Relaxed surfaces of NiTiO3 (R-3)

Miller indices refer to the conventional cell with roughly a = 5.0 Å, c = 13.7 Å. A slab's termination, or an adsorbate's site, needn't be the most stable one. Unless it was free, the lattice is the bulk crystal's, which may come from another functional.

A (10-14) slab (16 Ni, 48 O and 16 Ti atoms), relaxed in r2SCAN:
80
Lattice="5.0247 0 0 0 14.7778 0 0 0 25.3423" pbc="T T F"
O 1.019 1.836 7.434
O 1.019 9.225 7.434
O 3.313 2.932 8.113
O 3.313 10.321 8.113
O 1.841 6.575 8.179
O 1.841 13.963 8.179
Ti 2.334 0.949 8.431
Ti 2.334 8.339 8.43
Ni 2.471 4.659 8.502
Ni 2.471 12.047 8.502
Ti 4.94 2.441 8.721
Ti 4.94 9.83 8.721
O 4.177 0.594 9.027
Ni 0.082 6.21 9.023
O 4.177 7.983 9.027
Ni 0.082 13.599 9.023
O 0.668 4.229 9.121
O 0.667 11.618 9.121
O 1.522 1.524 9.958
O 3.5 5.33 10.033
O 1.522 8.913 9.958
O 3.499 12.718 10.033
O 4.289 2.66 10.791
O 4.289 10.049 10.791
O 0.815 6.283 10.87
O 0.815 13.672 10.87
Ni 5.012 0.749 11.056
Ti 0.005 4.322 11.092
Ni 5.012 8.138 11.056
Ti 0.005 11.711 11.092
Ti 2.525 5.893 11.539
Ti 2.525 13.282 11.538
Ni 2.508 2.135 11.609
Ni 2.508 9.524 11.609
O 1.693 3.981 11.805
O 1.693 11.37 11.805
O 3.229 0.199 11.857
O 3.229 7.588 11.857
O 4.056 4.95 12.581
O 4.056 12.339 12.581
O 0.968 1.329 12.762
O 0.968 8.717 12.762
O 3.331 2.298 13.537
O 1.796 6.08 13.485
O 3.331 9.687 13.537
O 1.796 13.469 13.485
Ni 2.516 4.143 13.733
Ni 2.516 11.532 13.733
Ti 2.499 0.386 13.804
Ti 2.499 7.775 13.804
Ti 5.02 1.956 14.25
Ti 5.02 9.345 14.25
Ni 0.012 5.529 14.286
Ni 0.012 12.918 14.286
O 4.209 7.385 14.473
O 4.209 14.774 14.472
O 0.735 3.619 14.551
O 0.735 11.008 14.551
O 1.525 0.949 15.31
O 1.525 8.338 15.31
O 3.503 4.755 15.384
O 3.503 12.144 15.384
O 4.357 2.05 16.221
O 4.357 9.439 16.221
Ni 4.942 0.068 16.32
O 0.848 5.685 16.316
Ni 4.943 7.457 16.32
O 0.848 13.074 16.316
Ti 0.084 3.838 16.621
Ti 0.084 11.227 16.621
Ni 2.554 1.62 16.84
Ni 2.554 9.009 16.84
Ti 2.691 5.329 16.912
Ti 2.691 12.718 16.912
O 1.712 3.346 17.229
O 3.184 7.093 17.164
O 1.712 10.736 17.229
O 3.184 14.482 17.163
O 4.006 4.443 17.908
O 4.006 11.832 17.908

A (01-12) slab (12 Ni, 36 O and 12 Ti atoms), relaxed in r2SCAN:
60
Lattice="5.0247 0 0 0 10.8349 0 0 0 24.4015" pbc="T T F"
O 0.738 3.127 7.394
O 0.738 8.545 7.394
O 1.634 0.469 7.486
O 1.634 5.886 7.486
Ti 0.206 1.465 7.899
Ni 2.387 4.078 7.863
Ti 0.206 6.883 7.899
Ni 2.387 9.495 7.863
O 4.008 5.312 8.401
O 4.008 10.729 8.401
O 3.443 2.48 8.497
O 3.443 7.897 8.497
Ti 2.636 0.987 9.247
Ni 4.977 3.733 9.219
Ti 2.636 6.405 9.247
Ni 4.977 9.15 9.219
O 0.846 1.744 9.638
O 0.846 7.161 9.638
O 1.77 4.501 9.729
O 1.77 9.918 9.729
O 3.25 0.879 11.01
O 3.25 6.296 11.01
O 4.195 3.632 11.105
O 4.195 9.049 11.105
Ti 2.508 4.365 11.425
Ti 2.508 9.782 11.425
Ni 0 1.754 11.483
Ni 0 7.171 11.483
O 0.974 0.13 12.228
O 1.539 2.957 12.174
O 0.974 5.547 12.228
O 1.539 8.375 12.174
Ni 2.513 1.333 12.918
Ni 2.513 6.751 12.918
Ti 0.004 4.14 12.976
Ti 0.004 9.557 12.976
O 3.342 4.873 13.296
O 3.342 10.29 13.296
O 4.287 2.208 13.391
O 4.287 7.626 13.391
O 0.742 4.004 14.672
O 0.742 9.422 14.672
O 1.667 1.343 14.763
O 1.666 6.761 14.763
Ti 4.901 2.1 15.155
Ni 2.56 4.772 15.182
Ti 4.901 7.517 15.155
Ni 2.56 10.19 15.182
O 4.094 0.608 15.904
O 4.094 6.025 15.904
O 3.529 3.193 16.001
O 3.529 8.61 16.001
Ti 2.306 1.622 16.502
Ni 0.125 4.427 16.538
Ti 2.306 7.039 16.502
Ni 0.125 9.845 16.538
O 0.878 2.618 16.916
O 0.878 8.036 16.916
O 1.774 5.377 17.007
O 1.774 10.795 17.007

A (01-15) slab (20 Ni, 60 O and 20 Ti atoms), relaxed in r2SCAN:
100
Lattice="5.0247 0 0 0 17.1501 0 0 0 25.9457" pbc="T T F"
O 2.209 7.122 7.27
O 4.721 15.697 7.27
O 0.844 1.836 7.614
O 3.356 10.411 7.614
Ni 0.037 3.527 7.932
Ni 2.549 12.102 7.932
Ti 4.953 0.261 8.01
Ti 2.441 8.836 8.011
O 4.186 5.251 8.235
O 1.673 13.826 8.235
O 3.326 0.763 8.506
O 0.813 9.338 8.506
Ti 2.59 6.03 8.674
Ti 0.077 14.606 8.674
O 1.595 4.349 8.777
O 4.107 12.924 8.777
Ni 2.43 2.492 8.886
Ni 4.943 11.067 8.886
O 3.269 7.908 9.389
O 0.757 16.483 9.389
O 4.258 3.109 9.678
O 1.746 11.684 9.678
O 0.992 6.671 9.987
O 3.505 15.246 9.987
Ti 5.02 5.115 10.1
Ni 0.027 8.462 10.117
Ti 2.508 13.69 10.1
Ni 2.539 17.037 10.117
O 1.668 1.739 10.57
O 4.18 10.314 10.57
O 3.361 5.639 10.709
O 0.849 14.214 10.709
Ti 5.015 2.306 11.19
Ni 2.516 7.454 11.219
Ti 2.503 10.881 11.19
Ni 0.003 16.029 11.219
O 4.066 0.692 11.274
O 1.554 9.267 11.274
O 0.72 4.201 11.593
O 3.232 12.776 11.593
O 4.309 8.052 12
O 1.797 16.627 12
O 3.48 3.001 12.402
Ni 2.508 4.778 12.375
O 0.968 11.576 12.402
Ni 5.02 13.353 12.375
Ti 2.515 1.397 12.473
Ti 0.003 9.972 12.473
O 1.678 6.62 12.87
O 4.191 15.195 12.87
O 0.834 1.955 13.075
O 3.346 10.53 13.075
O 4.057 5.574 13.543
Ti 5.022 7.178 13.472
O 1.545 14.149 13.543
Ti 2.51 15.753 13.472
Ni 0.004 3.797 13.57
Ni 2.517 12.372 13.57
O 3.228 0.523 13.946
O 0.715 9.098 13.946
O 1.792 4.374 14.353
O 4.305 12.949 14.353
Ni 5.021 1.121 14.727
O 3.471 7.883 14.671
Ni 2.509 9.696 14.727
O 0.958 16.458 14.671
Ti 2.522 6.269 14.755
Ti 0.01 14.844 14.755
O 4.176 2.936 15.237
O 1.663 11.511 15.237
O 0.845 6.836 15.375
O 3.357 15.411 15.375
Ni 2.486 0.113 15.829
Ti 2.517 3.46 15.846
Ni 4.998 8.688 15.829
Ti 0.005 12.035 15.846
O 1.52 1.904 15.958
O 4.032 10.479 15.958
O 3.279 5.466 16.268
O 0.766 14.041 16.268
O 4.268 0.667 16.556
O 1.755 9.242 16.556
Ni 0.082 6.084 17.06
Ni 2.594 14.659 17.06
O 0.918 4.226 17.169
O 3.43 12.801 17.169
Ti 4.947 2.545 17.272
Ti 2.435 11.12 17.272
O 4.211 7.812 17.44
O 1.699 16.387 17.44
O 3.351 3.324 17.71
O 0.839 11.899 17.71
Ti 2.584 8.314 17.935
Ti 0.071 16.889 17.935
Ni 2.476 5.048 18.014
Ni 4.988 13.623 18.014
O 1.668 6.739 18.331
O 4.181 15.314 18.332
O 0.303 1.453 18.676
O 2.816 10.028 18.676

A (20-25) slab (12 Ni, 36 O and 12 Ti atoms), relaxed in r2SCAN:
60
Lattice="5.0247 0 0 -2.5123 11.676 0 0 0 25.6399" pbc="T T F"
O 1.624 8.287 7.492
O 0.95 10.95 7.455
Ni 0.036 7.634 8.25
Ti 2.269 9.777 8.156
O 0.783 0.08 8.336
O -0.932 9.252 8.714
Ti -0.124 11.111 8.847
O -1.32 6.284 9.031
Ni -0.047 1.568 9.167
O -0.671 3.475 9.238
O 3.176 1.034 9.705
O 1.464 9.928 9.808
Ti -0.093 5.05 9.905
O 0.874 7.068 9.934
Ni 2.595 2.908 10.025
O 1.728 4.651 10.331
Ti 2.537 6.535 10.476
Ni -0.035 8.878 10.656
O 0.971 1.888 10.833
O -0.766 10.794 10.924
O 3.23 8.09 11.281
O -0.97 5.318 11.47
Ni 2.485 10.075 11.534
Ti 2.517 0.638 11.615
O 3.337 2.605 11.849
O 4.202 0.141 12.221
Ni 2.502 4.34 12.409
O 0.966 8.978 12.426
Ti 0.016 2.068 12.455
O 1.783 6.244 12.502
O 0.729 3.648 13.138
O 1.547 0.915 13.213
Ni 0.01 5.553 13.231
Ti 2.496 7.825 13.185
O -1.69 9.751 13.419
O -0.825 7.288 13.791
Ti -0.004 9.254 14.025
Ni 2.539 11.493 14.106
O 3.482 4.574 14.17
O 4.307 1.802 14.358
O 0.766 10.774 14.716
O 1.541 8.004 14.807
Ni 2.548 1.014 14.984
Ti -0.025 3.357 15.164
O 0.785 5.241 15.309
Ni -0.082 6.984 15.615
O 1.638 2.824 15.706
Ti 2.606 4.842 15.735
O -1.464 11.64 15.831
O -0.663 8.859 15.935
O 3.184 6.418 16.402
Ni 2.559 8.325 16.473
O 3.833 3.608 16.609
Ti 0.124 10.457 16.793
O 3.444 0.641 16.926
O 1.729 9.812 17.304
Ni 2.476 2.258 17.39
Ti 0.243 0.116 17.484
O 0.889 1.605 18.148
O -0.95 10.619 18.185

A (02-27) slab (16 Ni, 48 O and 16 Ti atoms), relaxed in r2SCAN:
80
Lattice="5.0247 0 0 2.5123 13.6684 0 0 0 26.1938" pbc="T T F"
O 3.359 4.142 7.502
Ni 2.506 5.825 7.549
O 1.62 7.551 7.521
O 2.178 0.867 7.701
O 5.831 10.202 8.14
Ti 2.427 2.654 8.161
Ti 5.262 8.499 8.211
O 4.052 6.79 8.315
O 0.799 3.238 8.572
Ni 4.923 4.984 8.668
Ni 2.432 11.05 8.845
O 3.484 9.29 9.005
O 6.671 12.892 8.99
Ti 5.057 13.665 9.269
O 1.75 5.727 9.366
Ti 2.65 7.682 9.426
O 4.022 12.073 9.629
O 3.25 1.986 9.675
O 5.903 8.316 9.962
Ni 4.994 10.36 10.076
Ni 5.033 2.637 10.302
O 0.974 0.867 10.486
O 4.173 4.547 10.462
O 6.801 10.953 10.745
Ti 2.495 13 10.802
Ti 2.484 5.169 11
O 3.259 7.153 11.071
O 1.544 3.614 11.319
O 5.849 13.609 11.345
Ni 2.511 1.814 11.542
Ni 5.041 7.861 11.774
O 4.198 9.757 11.864
O 6 6.089 12.057
O 4.299 2.557 12.228
Ti 5.016 4.528 12.386
Ti 2.516 10.407 12.355
O 3.226 12.337 12.457
O 6.575 8.833 12.746
O 3.343 5.181 12.885
Ni 2.525 7.095 13.086
Ni 5.013 13.039 13.108
O 1.682 1.283 13.309
O 5.988 11.301 13.448
O 4.312 7.796 13.738
Ti 5.034 1.937 13.808
Ti 5.022 9.726 13.84
O 0.727 3.907 13.967
O 4.05 0.375 14.137
O 3.34 10.377 14.331
Ni 2.497 12.272 14.421
Ni 2.514 4.651 14.652
O 1.689 6.524 14.85
O 3.481 2.851 14.876
O 4.279 12.98 15.124
Ti 2.542 1.296 15.194
Ti 5.043 7.133 15.392
O 5.762 9.18 15.45
O 0.852 1.918 15.733
O 4.052 5.598 15.708
Ni 5.017 3.828 15.892
Ni 2.544 9.774 16.118
O 6.659 11.818 16.233
O 1.776 4.478 16.52
O 3.516 8.06 16.565
O 3.275 0.738 16.828
Ti 4.888 12.452 16.769
Ti 2.481 6.469 16.925
O 5.892 7.242 17.204
O 4.054 10.843 17.19
Ni 5.106 9.083 17.349
Ni 5.127 1.481 17.526
O 4.227 3.227 17.622
O 3.486 13.343 17.88
Ti 2.599 3.81 18.034
Ti 2.276 11.634 17.984
O 6.731 9.932 18.055
O 2.848 5.598 18.493
Ni 2.52 0.641 18.645
O 1.667 2.323 18.693
O 5.918 12.582 18.674

A (10-11) slab (12 Ni, 36 O and 12 Ti atoms), relaxed in r2SCAN:
60
Lattice="5.0247 0 0 0 9.5993 0 0 0 26.6324" pbc="T T F"
O 4.189 3.775 7.41
O 1.677 8.575 7.41
Ni 2.586 2.925 7.912
Ni 0.074 7.725 7.912
O 1.149 1.557 8.263
O 3.662 6.357 8.263
Ti 2.372 0.051 8.591
Ti 4.885 4.851 8.591
O 1.677 4.32 8.878
O 4.189 9.12 8.878
O 3.375 1.919 9.38
O 0.863 6.719 9.38
Ti 0.017 1.213 9.705
Ti 2.529 6.012 9.705
O 4.014 4.563 10.175
O 1.502 9.362 10.175
Ni 2.5 3.292 10.654
Ni 5.013 8.092 10.654
O 0.724 2.402 10.987
O 3.236 7.202 10.987
O 4.293 0.253 11.471
O 1.78 5.052 11.471
Ni 0.002 4.144 11.882
Ni 2.514 8.944 11.882
O 3.478 2.831 12.363
O 0.965 7.63 12.363
Ti 5.023 1.452 12.696
Ti 2.511 6.251 12.696
O 1.679 0.741 13.095
O 4.192 5.54 13.095
O 0.833 3.205 13.537
O 3.345 8.004 13.537
Ti 2.514 2.494 13.937
Ti 0.002 7.293 13.937
O 4.059 1.115 14.269
O 1.547 5.914 14.269
Ni 5.023 4.601 14.75
Ni 2.511 9.401 14.75
O 3.244 3.693 15.161
O 0.732 8.492 15.161
O 1.789 1.543 15.646
O 4.301 6.343 15.646
Ni 0.012 0.653 15.978
Ni 2.524 5.453 15.978
O 1.011 4.182 16.458
O 3.523 8.982 16.458
Ti 2.496 2.732 16.928
Ti 5.008 7.532 16.928
O 4.162 2.026 17.253
O 1.65 6.825 17.253
O 3.348 4.425 17.754
O 0.835 9.224 17.754
Ti 0.14 3.894 18.041
Ti 2.652 8.694 18.041
O 1.363 2.388 18.37
O 3.875 7.187 18.37
Ni 4.951 1.02 18.72
Ni 2.438 5.819 18.72
O 3.348 0.17 19.223
O 0.835 4.97 19.223

A (0001) slab (8 Ni, 24 O and 8 Ti atoms), relaxed in r2SCAN:
40
Lattice="5.0247 0 0 -2.5123 4.3515 0 0 0 32.5612" pbc="T T F"
Ni 0 0 7.879
O 1.789 0.05 8.336
O 4.087 1.524 8.336
O 1.661 2.777 8.336
Ti 0 2.901 9.153
Ti 2.512 1.45 9.663
O 0.841 1.585 10.527
O -1.56 2.831 10.527
O 0.719 4.287 10.527
Ni 0 0 11.493
Ni 0 2.901 11.932
O 1.544 0.057 12.891
O 4.203 1.309 12.891
O 1.79 2.986 12.891
Ti 2.512 1.45 13.67
Ti 0 0 14.317
O 3.336 0.144 15.099
O 0.969 1.39 15.099
O 3.231 2.817 15.099
Ni 0 2.901 16.061
Ni 2.512 1.45 16.5
O -0.719 1.534 17.462
O 1.543 2.962 17.462
O -0.824 4.207 17.462
Ti 0 0 18.244
Ti 0 2.901 18.891
O 0.723 1.366 19.67
O -1.691 3.043 19.67
O 0.968 4.295 19.67
Ni 2.512 1.45 20.629
Ni 0 0 21.068
O 1.793 0.065 22.034
O 4.072 1.521 22.034
O 1.672 2.766 22.034
Ti 0 2.901 22.898
Ti 2.512 1.45 23.408
O 0.851 1.574 24.225
O -1.575 2.827 24.225
O 0.723 4.301 24.225
Ni 0 0 24.682

A (11-20) slab (20 Ni, 60 O and 20 Ti atoms), relaxed in r2SCAN:
100
Lattice="8.703 0 0 -2.901 9.1505 0 0 0 26.6853" pbc="T T F"
O 0.071 3.672 7.39
O 2.972 8.247 7.39
O 5.617 3.469 7.608
O -0.185 8.044 7.608
O 3.01 3.403 7.682
O 5.911 7.978 7.682
Ni 7.319 2.72 8.257
Ti 1.438 4.193 8.314
Ni 1.517 7.296 8.257
Ti 4.339 8.769 8.314
Ti 1.498 0.033 8.398
Ni 4.366 2.074 8.421
Ti 4.398 4.608 8.398
Ni -1.436 6.649 8.421
O -0.096 1.171 8.74
O 2.805 5.747 8.74
O 5.985 1.146 9.144
O 0.183 5.721 9.144
O 2.84 1.084 9.297
O 5.741 5.659 9.297
O 4.377 3.494 9.95
O -1.425 8.069 9.95
O 1.293 3.459 10.032
O 4.194 8.034 10.032
O 7.345 3.47 10.122
O 1.543 8.046 10.122
Ni -0.002 2.046 10.741
Ni 2.899 6.622 10.741
Ti 5.85 0.334 10.796
Ti 0.048 4.91 10.796
Ni 2.869 2.495 10.85
Ti 5.877 4.307 10.89
Ni 5.77 7.07 10.85
Ti 0.075 8.882 10.89
O 4.279 1.1 11.562
O -1.523 5.675 11.562
O 1.58 1.104 11.656
O 4.481 5.679 11.656
O 7.223 1.106 11.78
O 1.421 5.681 11.78
O 0.073 3.468 12.37
O 2.974 8.043 12.37
O 5.663 3.47 12.535
O -0.139 8.045 12.535
O 2.987 3.461 12.63
O 5.888 8.037 12.63
Ni 7.266 2.501 13.326
Ti 1.453 4.245 13.333
Ni 1.464 7.076 13.326
Ti 4.354 8.82 13.333
Ti 1.448 0.33 13.353
Ni 4.338 2.075 13.36
Ti 4.349 4.906 13.353
Ni -1.464 6.65 13.36
O -0.086 1.114 14.055
O 2.815 5.689 14.055
O 5.941 1.106 14.151
O 0.139 5.681 14.151
O 2.828 1.107 14.315
O 5.729 5.683 14.315
O 4.381 3.47 14.906
O -1.421 8.045 14.906
O 1.321 3.471 15.03
O 4.222 8.046 15.03
O 7.325 3.476 15.124
O 1.523 8.051 15.124
Ti 5.727 0.269 15.796
Ni 0.032 2.081 15.835
Ti -0.075 4.844 15.796
Ni 2.933 6.656 15.835
Ni 2.903 2.529 15.944
Ti 5.754 4.241 15.889
Ni 5.804 7.104 15.944
Ti -0.048 8.816 15.889
O 4.259 1.105 16.563
O -1.543 5.68 16.563
O 1.608 1.116 16.653
O 7.227 1.082 16.736
O 1.425 5.657 16.736
O 4.509 5.691 16.653
O 0.061 3.491 17.388
O 2.962 8.067 17.388
O 5.619 3.43 17.541
O -0.183 8.005 17.541
O 2.997 3.404 17.945
O 5.898 7.979 17.945
Ni 7.238 2.501 18.264
Ti 1.403 4.542 18.288
Ni 1.436 7.076 18.264
Ti 4.304 9.117 18.288
Ti 1.463 0.382 18.371
Ni 4.285 1.855 18.428
Ti 4.364 4.957 18.371
Ni -1.517 6.43 18.428
O -0.109 1.172 19.003
O 2.792 5.747 19.003
O 5.987 1.106 19.077
O 0.185 5.682 19.077
O 2.83 0.903 19.295
O 5.731 5.478 19.295

A (11-23) slab (20 Ni, 60 O and 20 Ti atoms), relaxed in r2SCAN:
100
Lattice="8.703 0 0 -2.901 10.4393 0 0 0 25.4992" pbc="T T F"
Ni 5.925 0.397 7.792
Ni 4.474 5.616 7.792
O 5.851 2.24 7.971
O 4.401 7.46 7.971
O 2.652 2.298 8.172
O -0.094 4.755 8.222
O 1.201 7.517 8.172
O -1.545 9.975 8.222
O 0.049 2.285 8.291
O -1.402 7.504 8.291
Ti 1.5 3.699 8.449
Ti 0.05 8.918 8.449
Ti 7.287 3.341 8.54
Ti 5.836 8.56 8.54
O 5.959 4.887 8.588
O 2.828 5.087 8.593
O 4.509 10.107 8.588
O 1.377 10.307 8.593
Ni 4.252 1.919 9.245
Ni 2.801 7.138 9.245
Ni 1.389 1.191 9.311
Ni -0.061 6.41 9.311
O 1.502 3.514 10.296
O 0.051 8.734 10.296
O 7.138 3.442 10.387
Ti 5.855 5.098 10.428
O 5.687 8.662 10.387
Ti 4.404 10.318 10.428
O 4.417 3.529 10.474
O 2.966 8.749 10.474
O 5.739 0.936 10.632
O 4.288 6.155 10.632
O 3.025 1.012 10.713
Ti 2.97 4.666 10.735
O 1.575 6.231 10.713
Ti 1.52 9.885 10.735
O -0.018 1.02 10.85
O -1.469 6.24 10.85
Ni 0.019 2.986 11.547
Ni -1.432 8.205 11.547
Ni 5.79 2.627 11.743
Ni 4.34 7.847 11.743
O 5.882 4.595 12.442
O 4.431 9.814 12.442
Ti 2.875 1.131 12.548
Ti 1.425 6.351 12.548
O 0.1 4.724 12.646
O 2.764 4.727 12.572
O -1.351 9.943 12.646
O 1.314 9.946 12.572
O 1.351 2.149 12.853
O 7.389 2.146 12.927
O -0.1 7.369 12.853
O 5.939 7.366 12.927
Ti 0.026 0.522 12.951
Ti -1.425 5.741 12.951
O 4.272 2.278 13.057
O 2.821 7.498 13.057
Ni 4.363 4.245 13.756
Ni 2.913 9.465 13.756
Ni 1.432 3.887 13.952
Ni -0.019 9.107 13.952
O 2.919 0.633 14.649
O 1.469 5.852 14.649
O -0.124 0.642 14.786
Ti 7.183 2.207 14.764
O -1.575 5.861 14.786
Ti 5.733 7.427 14.764
O 5.865 0.718 14.867
O 4.415 5.937 14.867
O 5.737 3.343 15.025
O 4.286 8.563 15.025
Ti 4.299 1.774 15.071
O 3.016 3.431 15.112
Ti 2.848 6.994 15.071
O 1.565 8.65 15.112
O -0.051 3.358 15.203
O -1.502 8.578 15.203
Ni 1.512 0.462 16.188
Ni 0.061 5.682 16.188
Ni 5.901 4.954 16.254
Ni 4.451 10.174 16.254
O 7.326 1.786 16.906
O 4.194 1.985 16.911
O 5.875 7.005 16.906
O 2.744 7.205 16.911
Ti 2.867 3.532 16.959
Ti 1.416 8.752 16.959
Ti -0.049 3.174 17.05
Ti -1.5 8.394 17.05
O 1.402 4.588 17.208
O -0.048 9.808 17.208
O 1.545 2.117 17.277
O -1.201 4.575 17.327
O 0.094 7.337 17.277
O -2.652 9.795 17.327
O 4.302 4.633 17.528
O 2.852 9.852 17.528
Ni 5.679 1.256 17.707
Ni 4.229 6.476 17.707
